Relaxed crystal structures

Nb2BP (P63/mmc), relaxed in r2SCAN:
{"group": "P6_3/mmc", "cell": {"a": 3.347, "c": 11.689}, "sites": [["Nb", "4f", "1/3", "2/3", 0.6054], ["P", "2c", "1/3", "2/3", 0.25], ["B", "2a", 0, 0, 0]]}

Mo2BP (Amm2), relaxed in r2SCAN:
{"group": "Amm2", "cell": {"a": 3.115, "b": 3.159, "c": 20.057}, "sites": [["Mo", "2a", 0, 0, 0], ["Mo", "2b", 0.5, 0, 0.1236], ["Mo", "2a", 0, 0, 0.2661], ["Mo", "2b", 0.5, 0, 0.4074], ["B", "2b", 0.5, 0, 0.5338], ["B", "2a", 0, 0, 0.5834], ["P", "2b", 0.5, 0, 0.7169], ["P", "2a", 0, 0, 0.8594]]}

VMo2P (P42/mmc), relaxed in r2SCAN:
{"group": "P4_2/mmc", "cell": {"a": 4.83, "c": 4.666}, "sites": [["Mo", "4k", 0.2483, 0.5, 0.5], ["V", "2e", 0, 0, 0.25], ["P", "2c", 0, 0.5, 0]]}

Mo3P (Pm-3n), relaxed in r2SCAN:
{"group": "Pm-3n", "cell": {"a": 4.851}, "sites": [["Mo", "6c", 0.25, 0, 0.5], ["P", "2a", 0, 0, 0]]}

Ni2SiP (Pmn21), relaxed in r2SCAN:
{"group": "Pmn2_1", "cell": {"a": 3.329, "b": 5.046, "c": 5.709}, "sites": [["Ni", "2a", 0, 0.7519, 0.188], ["Ni", "2a", 0, 0.259, 0.2912], ["Si", "2a", 0, 0.938, 0.5696], ["P", "2a", 0, 0.4317, 0.9154]]}

Co2SiP (Pmn21), relaxed in r2SCAN:
{"group": "Pmn2_1", "cell": {"a": 3.214, "b": 5.014, "c": 5.612}, "sites": [["Co", "2a", 0, 0.7449, 0.197], ["Co", "2a", 0, 0.2602, 0.2988], ["Si", "2a", 0, 0.9382, 0.5762], ["P", "2a", 0, 0.43, 0.9239]]}

Ru2SiP (Pmn21), relaxed in r2SCAN:
{"group": "Pmn2_1", "cell": {"a": 2.992, "b": 5.652, "c": 6.276}, "sites": [["Ru", "2a", 0, 0.7522, 0.2], ["Ru", "2a", 0, 0.263, 0.2937], ["Si", "2a", 0, 0.9391, 0.5509], ["P", "2a", 0, 0.4331, 0.9401]]}

Fe2SiP (Pmn21), relaxed in r2SCAN:
{"group": "Pmn2_1", "cell": {"a": 3.072, "b": 5.208, "c": 5.785}, "sites": [["Fe", "2a", 0, 0.7443, 0.2], ["Fe", "2a", 0, 0.2673, 0.3143], ["Si", "2a", 0, 0.937, 0.5757], ["P", "2a", 0, 0.4274, 0.938]]}

Fe2SiP (Pmn21), no spin, relaxed in r2SCAN:
{"group": "Pmn2_1", "cell": {"a": 2.83, "b": 5.309, "c": 5.889}, "sites": [["Fe", "2a", 0, 0.746, 0.2], ["Fe", "2a", 0, 0.2637, 0.3003], ["Si", "2a", 0, 0.9415, 0.5568], ["P", "2a", 0, 0.4352, 0.9422]]}

VMn2P (Fm-3m), relaxed in r2SCAN:
{"group": "Fm-3m", "cell": {"a": 5.531}, "sites": [["Mn", "8c", 0.25, 0.25, 0.25], ["V", "4b", 0.5, 0.5, 0.5], ["P", "4a", 0, 0, 0]]}

Ru2BP (Pmn21), relaxed in r2SCAN:
{"group": "Pmn2_1", "cell": {"a": 2.903, "b": 5.355, "c": 6.015}, "sites": [["Ru", "2a", 0, 0.772, 0.2], ["Ru", "2a", 0, 0.2536, 0.2974], ["B", "2a", 0, 0.9323, 0.5565], ["P", "2a", 0, 0.421, 0.9456]]}

Ru2SiP (P21), no spin, relaxed in r2SCAN:
{"group": "P2_1", "cell": {"a": 4.794, "b": 4.773, "c": 4.77, "beta": 87.37}, "sites": [["Ru", "2a", 0.1076, 0.13, 0.8629], ["Ru", "2a", 0.3971, 0.918, 0.3493], ["Si", "2a", 0.8322, 0.8619, 0.5775], ["P", "2a", 0.6756, 0.2056, 0.0803]]}

Ru2SiP (Pmc21), relaxed in r2SCAN:
{"group": "Pmc2_1", "cell": {"a": 3.005, "b": 6.283, "c": 5.636}, "sites": [["Ru", "2a", 0, 0.9589, 0.008], ["Ru", "2b", 0.5, 0.5526, 1.0076], ["Si", "2a", 0, 0.3081, 0.1971], ["P", "2b", 0.5, 0.1968, 0.826]]}
